Relaxed structures: Pm-3m RbCaF3(100) on P3121 B2O3(01-11)

4 cells of RbCaF3(100) on 2 of B2O3(01-11), with [010] along [2-1-10]; the film is strained by +1.5% and −2.6% in the plane and +0.4% along its normal. The learned potential PET-MAD placed the film on the substrate, for up to three pairs of terminations. DFT then relaxed up to 6 Å on each side of the interface, with the rest of the substrate held and the rest of the film rigid, and the same atoms of each slab alone.

The interface (60 B, 20 Ca, 60 F, 90 O and 20 Rb atoms), relaxed in r2SCAN+rVV10:
250
Lattice="4.3238 0 0 0 18.0125 0 0 0 51.2" pbc="T T F"
O 2.57 7.675 6.623
O 0.408 16.682 6.623
O 0.463 1.024 6.912
O 2.625 10.03 6.912
B 1.991 8.814 7.069
B 4.153 17.82 7.069
O 4.031 5.937 7.15
O 1.869 14.944 7.15
O 1.55 4.587 7.457
B 0.189 4.744 7.536
O 3.712 13.593 7.457
B 2.351 13.751 7.536
B 3.13 6.853 7.571
B 0.968 15.86 7.571
B 2.34 3.559 7.871
O 3.711 3.671 7.859
O 0.888 8.745 7.904
B 0.178 12.565 7.871
O 1.549 12.678 7.859
O 3.05 17.751 7.904
B 0.723 1.622 8.123
B 2.885 10.628 8.123
O 1.827 2.389 8.331
O 3.988 11.395 8.331
O 2.824 7.083 8.903
O 0.662 16.089 8.903
B 3.348 0.27 9.125
B 1.186 9.276 9.125
O 0.051 1.181 9.25
O 2.213 10.187 9.25
O 0.146 5.863 10.051
B 3.411 6.724 10.086
O 2.308 14.869 10.051
B 1.249 15.73 10.086
O 0.484 8.847 10.209
O 2.646 17.853 10.209
O 1.846 4.427 10.67
O 4.008 13.433 10.67
O 3.703 3.112 11.112
B 0.813 5.228 11.06
O 1.541 12.118 11.112
B 2.975 14.235 11.06
B 2.342 3.252 11.154
B 0.18 12.258 11.154
O 2.838 7.156 11.262
O 0.677 16.162 11.262
B 0.172 2.049 11.447
B 2.334 11.055 11.447
B 2.959 0.071 11.519
O 1.535 2.202 11.501
B 0.797 9.078 11.519
O 3.697 11.209 11.501
O 4 0.864 11.913
O 1.838 9.87 11.913
O 0.524 5.508 12.371
O 2.686 14.514 12.371
B 3.355 7.589 12.462
O 0.103 8.443 12.518
B 1.193 16.595 12.462
O 2.265 17.449 12.518
O 2.265 4.308 13.462
B 1.193 5.161 13.519
O 0.103 13.314 13.462
B 3.355 14.168 13.519
O 2.686 7.243 13.61
O 0.524 16.249 13.61
O 4 2.881 14.068
O 1.838 11.887 14.068
O 1.535 1.542 14.479
B 0.172 1.696 14.533
B 2.959 3.673 14.462
O 3.697 10.548 14.479
B 2.334 10.702 14.533
B 0.797 12.679 14.462
O 0.647 5.597 14.693
O 2.809 14.603 14.693
B 2.334 0.492 14.853
O 3.697 0.645 14.907
B 2.959 7.521 14.924
B 0.172 9.498 14.853
O 1.535 9.652 14.907
B 0.797 16.527 14.924
O 4 8.313 15.318
O 1.838 17.319 15.318
O 2.686 3.951 15.776
O 0.524 12.957 15.776
B 1.193 6.032 15.867
O 2.265 6.886 15.924
B 3.355 15.039 15.867
O 0.103 15.892 15.924
O 0.103 2.751 16.868
B 3.355 3.604 16.924
O 2.265 11.757 16.868
B 1.193 12.611 16.924
O 0.524 5.686 17.015
O 2.686 14.692 17.015
O 1.838 1.324 17.473
O 4 10.33 17.473
B 0.784 2.104 17.86
O 1.534 8.998 17.895
B 2.949 11.11 17.861
O 3.684 17.994 17.919
B 2.32 0.144 17.97
B 0.168 9.149 17.951
O 2.817 4.05 18.096
O 0.651 13.049 18.097
B 2.328 7.94 18.249
B 0.806 5.958 18.33
O 3.689 8.093 18.308
B 2.955 14.964 18.334
B 0.161 16.943 18.278
O 1.524 17.099 18.338
O 1.831 6.765 18.736
O 3.983 15.763 18.749
O 0.475 2.382 19.163
O 2.663 11.372 19.171
B 3.399 4.433 19.274
O 0.127 5.314 19.333
B 1.216 13.448 19.276
O 2.266 14.328 19.339
O 2.213 1.136 20.193
O 0.086 10.104 20.217
B 1.14 2.009 20.3
B 3.343 10.992 20.302
O 2.779 4.034 20.422
O 0.583 13.046 20.422
O 3.88 17.823 21.18
B 2.807 0.654 21.336
O 1.777 8.822 21.254
O 3.63 7.422 21.403
B 0.68 9.649 21.372
O 0.685 2.442 21.499
B 2.261 7.573 21.458
O 2.898 11.436 21.495
O 1.408 16.471 21.542
B 0.032 16.61 21.532
B 3.08 4.23 21.743
B 0.11 6.352 21.715
B 0.87 13.218 21.744
O 1.476 6.502 21.776
B 2.217 15.396 21.819
O 3.574 15.552 21.887
O 3.99 5.16 22.183
O 1.76 14.173 22.198
O 2.397 1.111 22.551
B 1.608 2.354 22.595
O 0.29 10.103 22.592
B 3.767 11.329 22.634
O 2.435 3.534 22.71
O 0.326 12.485 22.745
F 2.94 11.283 23.814
F 0.916 2.304 23.876
Ca 1.463 4.788 24.534
Ca 1.614 0.019 24.565
Ca 1.516 9.141 24.563
Ca 1.539 13.674 24.587
F 1.586 15.859 24.746
F 1.496 6.964 24.762
F 3.775 17.97 24.868
F 3.636 4.694 25.029
F 3.677 8.963 24.987
F 3.698 13.728 25.061
F 1.592 0.416 26.729
F 1.496 4.475 26.742
F 1.511 9.539 26.727
Rb 3.67 6.873 26.787
F 1.526 13.381 26.77
Rb 3.721 15.896 26.781
Rb 3.714 2.452 26.862
Rb 3.676 11.44 26.945
Ca 1.531 0.181 28.961
F 3.693 0.181 28.961
F 1.531 2.433 28.961
Ca 1.531 4.684 28.961
F 3.693 4.684 28.961
F 1.531 6.936 28.961
Ca 1.531 9.187 28.961
F 3.693 9.187 28.961
F 1.531 11.439 28.961
Ca 1.531 13.691 28.961
F 3.693 13.691 28.961
F 1.531 15.942 28.961
F 1.531 0.181 31.189
Rb 3.693 2.433 31.189
F 1.531 4.684 31.189
Rb 3.693 6.936 31.189
F 1.531 9.187 31.189
Rb 3.693 11.439 31.189
F 1.531 13.691 31.189
Rb 3.693 15.942 31.189
Ca 1.531 0.181 33.417
F 3.693 0.181 33.417
F 1.531 2.433 33.417
Ca 1.531 4.684 33.417
F 3.693 4.684 33.417
F 1.531 6.936 33.417
Ca 1.531 9.187 33.417
F 3.693 9.187 33.417
F 1.531 11.439 33.417
Ca 1.531 13.691 33.417
F 3.693 13.691 33.417
F 1.531 15.942 33.417
F 1.531 0.181 35.646
Rb 3.693 2.433 35.646
F 1.531 4.684 35.646
Rb 3.693 6.936 35.646
F 1.531 9.187 35.646
Rb 3.693 11.439 35.646
F 1.531 13.691 35.646
Rb 3.693 15.942 35.646
Ca 1.531 0.181 37.874
F 3.693 0.181 37.874
F 1.531 2.433 37.874
Ca 1.531 4.684 37.874
F 3.693 4.684 37.874
F 1.531 6.936 37.874
Ca 1.531 9.187 37.874
F 3.693 9.187 37.874
F 1.531 11.439 37.874
Ca 1.531 13.691 37.874
F 3.693 13.691 37.874
F 1.531 15.942 37.874
F 1.529 0.184 40.093
Rb 3.686 2.429 40.064
F 1.529 4.687 40.093
Rb 3.686 6.932 40.064
F 1.529 9.19 40.093
Rb 3.686 11.435 40.064
F 1.529 13.694 40.093
Rb 3.686 15.938 40.064
Ca 1.525 0.179 42.329
F 3.688 0.17 42.289
F 1.527 2.431 42.3
Ca 1.525 4.682 42.329
F 3.688 4.673 42.289
F 1.527 6.934 42.3
Ca 1.525 9.185 42.329
F 3.688 9.176 42.289
F 1.527 11.437 42.3
Ca 1.525 13.688 42.329
F 3.688 13.68 42.289
F 1.527 15.94 42.3
Rb 3.69 2.431 44.33
Rb 3.69 6.934 44.33
Rb 3.69 11.437 44.33
Rb 3.69 15.94 44.33
F 1.528 0.184 44.537
F 1.528 4.687 44.537
F 1.528 9.19 44.537
F 1.528 13.693 44.537

The strained slab of Pm-3m RbCaF3(100) alone (20 Ca, 60 F and 20 Rb atoms), relaxed in r2SCAN+rVV10:
100
Lattice="4.3238 0 0 0 18.0125 0 0 0 33.6" pbc="T T F"
F 3.69 13.695 6.747
F 3.69 0.181 6.765
F 3.689 4.689 6.768
F 3.69 9.193 6.763
Ca 1.528 0.187 6.91
Ca 1.528 4.69 6.91
Ca 1.528 9.193 6.909
Ca 1.528 13.696 6.908
F 1.527 2.438 7.031
F 1.526 6.941 7.034
F 1.527 11.444 7.04
F 1.527 15.948 7.042
F 1.53 0.191 9.078
Rb 3.69 2.443 9.059
F 1.529 4.688 9.078
Rb 3.69 6.947 9.058
F 1.531 9.189 9.078
Rb 3.689 11.446 9.057
F 1.529 13.694 9.076
Rb 3.689 15.956 9.055
Ca 1.531 0.189 11.302
F 3.693 0.189 11.302
F 1.531 2.441 11.302
Ca 1.531 4.692 11.302
F 3.693 4.692 11.302
F 1.531 6.944 11.302
Ca 1.531 9.195 11.302
F 3.693 9.195 11.302
F 1.531 11.447 11.302
Ca 1.531 13.698 11.302
F 3.693 13.698 11.302
F 1.531 15.95 11.302
F 1.531 0.189 13.53
Rb 3.693 2.441 13.53
F 1.531 4.692 13.53
Rb 3.693 6.944 13.53
F 1.531 9.195 13.53
Rb 3.693 11.447 13.53
F 1.531 13.698 13.53
Rb 3.693 15.95 13.53
Ca 1.531 0.189 15.758
F 3.693 0.189 15.758
F 1.531 2.441 15.758
Ca 1.531 4.692 15.758
F 3.693 4.692 15.758
F 1.531 6.944 15.758
Ca 1.531 9.195 15.758
F 3.693 9.195 15.758
F 1.531 11.447 15.758
Ca 1.531 13.698 15.758
F 3.693 13.698 15.758
F 1.531 15.95 15.758
F 1.531 0.189 17.986
Rb 3.693 2.441 17.986
F 1.531 4.692 17.986
Rb 3.693 6.944 17.986
F 1.531 9.195 17.986
Rb 3.693 11.447 17.986
F 1.531 13.698 17.986
Rb 3.693 15.95 17.986
Ca 1.531 0.189 20.215
F 3.693 0.189 20.215
F 1.531 2.441 20.215
Ca 1.531 4.692 20.215
F 3.693 4.692 20.215
F 1.531 6.944 20.215
Ca 1.531 9.195 20.215
F 3.693 9.195 20.215
F 1.531 11.447 20.215
Ca 1.531 13.698 20.215
F 3.693 13.698 20.215
F 1.531 15.95 20.215
F 1.529 0.192 22.434
Rb 3.686 2.437 22.405
F 1.529 4.695 22.434
Rb 3.686 6.94 22.405
F 1.529 9.198 22.434
Rb 3.686 11.443 22.405
F 1.529 13.702 22.434
Rb 3.686 15.946 22.405
F 3.688 0.178 24.63
F 1.527 2.439 24.64
F 3.688 4.681 24.63
F 1.527 6.942 24.64
F 3.688 9.184 24.63
F 1.527 11.445 24.64
F 3.688 13.688 24.63
F 1.527 15.948 24.64
Ca 1.525 0.187 24.67
Ca 1.525 4.69 24.67
Ca 1.525 9.193 24.67
Ca 1.525 13.696 24.67
Rb 3.69 2.439 26.671
Rb 3.69 6.942 26.671
Rb 3.69 11.445 26.671
Rb 3.69 15.948 26.671
F 1.528 0.192 26.878
F 1.528 4.695 26.878
F 1.528 9.198 26.878
F 1.528 13.701 26.878

The strained slab of Pm-3m RbCaF3(100) alone (20 Ca, 60 F and 20 Rb atoms), relaxed in r2SCAN+rVV10:
100
Lattice="4.3238 0 0 0 18.0125 0 0 0 33.6" pbc="T T F"
F 4.086 2.3 6.747
F 4.081 6.826 6.747
F 4.072 11.306 6.744
F 4.08 15.843 6.746
Rb 1.918 0.076 6.946
Rb 1.924 9.081 6.944
Rb 1.917 4.58 6.953
Rb 1.922 13.589 6.951
Ca 4.083 2.321 8.946
Ca 4.082 6.825 8.946
Ca 4.079 11.327 8.942
Ca 4.081 15.832 8.946
F 4.082 0.069 8.997
F 1.921 2.323 8.997
F 4.082 4.572 8.973
F 1.92 6.814 8.997
F 4.08 9.076 8.99
F 1.917 11.326 8.998
F 4.08 13.579 8.962
F 1.919 15.821 8.997
Rb 1.92 0.076 11.212
F 4.085 2.326 11.182
Rb 1.921 4.579 11.213
F 4.082 6.822 11.182
Rb 1.919 9.086 11.212
F 4.079 11.335 11.181
Rb 1.92 13.58 11.216
F 4.082 15.82 11.182
F 4.083 0.073 13.398
F 1.922 2.324 13.398
Ca 4.083 2.324 13.398
F 4.083 4.576 13.398
F 1.922 6.827 13.398
Ca 4.083 6.827 13.398
F 4.083 9.079 13.398
F 1.922 11.331 13.398
Ca 4.083 11.331 13.398
F 4.083 13.582 13.398
F 1.922 15.834 13.398
Ca 4.083 15.834 13.398
Rb 1.922 0.073 15.626
F 4.083 2.324 15.626
Rb 1.922 4.576 15.626
F 4.083 6.827 15.626
Rb 1.922 9.079 15.626
F 4.083 11.331 15.626
Rb 1.922 13.582 15.626
F 4.083 15.834 15.626
F 4.083 0.073 17.854
F 1.922 2.324 17.854
Ca 4.083 2.324 17.854
F 4.083 4.576 17.854
F 1.922 6.827 17.854
Ca 4.083 6.827 17.854
F 4.083 9.079 17.854
F 1.922 11.331 17.854
Ca 4.083 11.331 17.854
F 4.083 13.582 17.854
F 1.922 15.834 17.854
Ca 4.083 15.834 17.854
Rb 1.922 0.073 20.082
F 4.083 2.324 20.082
Rb 1.922 4.576 20.082
F 4.083 6.827 20.082
Rb 1.922 9.079 20.082
F 4.083 11.331 20.082
Rb 1.922 13.582 20.082
F 4.083 15.834 20.082
F 4.083 0.073 22.311
F 1.922 2.324 22.311
Ca 4.083 2.324 22.311
F 4.083 4.576 22.311
F 1.922 6.827 22.311
Ca 4.083 6.827 22.311
F 4.083 9.079 22.311
F 1.922 11.331 22.311
Ca 4.083 11.331 22.311
F 4.083 13.582 22.311
F 1.922 15.834 22.311
Ca 4.083 15.834 22.311
F 4.085 2.323 24.539
F 4.085 6.826 24.539
F 4.085 11.33 24.539
F 4.085 15.833 24.539
Rb 1.919 0.074 24.56
Rb 1.919 4.577 24.56
Rb 1.919 9.08 24.56
Rb 1.919 13.583 24.56
F 4.074 0.073 26.593
F 4.074 4.576 26.593
F 4.074 9.079 26.593
F 4.074 13.582 26.593
Ca 4.079 2.325 26.704
Ca 4.079 6.828 26.704
Ca 4.079 11.331 26.704
Ca 4.079 15.834 26.704
F 1.917 2.321 26.871
F 1.917 6.824 26.871
F 1.917 11.327 26.871
F 1.917 15.83 26.871
